Relaxed surfaces of LiSbMg (F-43m)

Miller indices refer to the conventional cell with roughly a = 6.6 Å. A slab's termination, or an adsorbate's site, needn't be the most stable one. Unless it was free, the lattice is the bulk crystal's, which may come from another functional.

A (110) slab (7 Li, 7 Mg and 7 Sb atoms), relaxed in r2SCAN+rVV10 with the first 9 atoms held:
21
Lattice="4.6597 0 0 0 6.5899 0 0 0 28.2992" pbc="T T F"
Li 0 0 11.82
Mg 2.33 1.647 11.82
Sb 0 3.295 11.82
Sb 2.33 0 14.15
Li 2.33 3.295 14.15
Mg 0 4.942 14.15
Li 0 0 16.479
Mg 2.33 1.647 16.479
Sb 0 3.295 16.479
Sb 0 3.26 6.885
Mg 2.33 2.023 7.357
Mg 0 4.851 9.068
Li 0 1.678 9.206
Sb 2.33 0.001 9.606
Li 2.33 4.825 11.619
Li 2.33 4.825 16.68
Sb 2.33 0.001 18.693
Li 0 1.678 19.093
Mg 0 4.851 19.231
Mg 2.33 2.023 20.942
Sb 0 3.26 21.414

A (111) slab (8 Li, 8 Mg and 8 Sb atoms), relaxed in r2SCAN+rVV10 with the first 10 atoms held:
24
Lattice="4.6597 0 0 0 8.0709 0 0 0 29.5387" pbc="T T F"
Sb 0 0 12.867
Sb 2.33 4.035 12.867
Mg 0 2.69 13.818
Mg 2.33 6.726 13.818
Li 2.33 1.345 14.769
Li 0 5.381 14.769
Sb 0 2.69 16.672
Sb 2.33 6.726 16.672
Mg 2.33 1.345 17.623
Mg 0 5.381 17.623
Li 0 2.682 8.015
Li 2.33 6.743 8.154
Sb 2.33 1.34 8.839
Sb 0 5.394 9.004
Mg 2.33 3.949 9.804
Mg 0 0.119 9.928
Li 0 5.482 11.71
Li 2.33 4.035 15.726
Li 0 0.068 18.461
Li 2.33 6.574 19.497
Sb 2.33 1.086 20.497
Mg 2.33 3.798 20.595
Sb 0 5.316 20.557
Mg 0 7.948 21.375
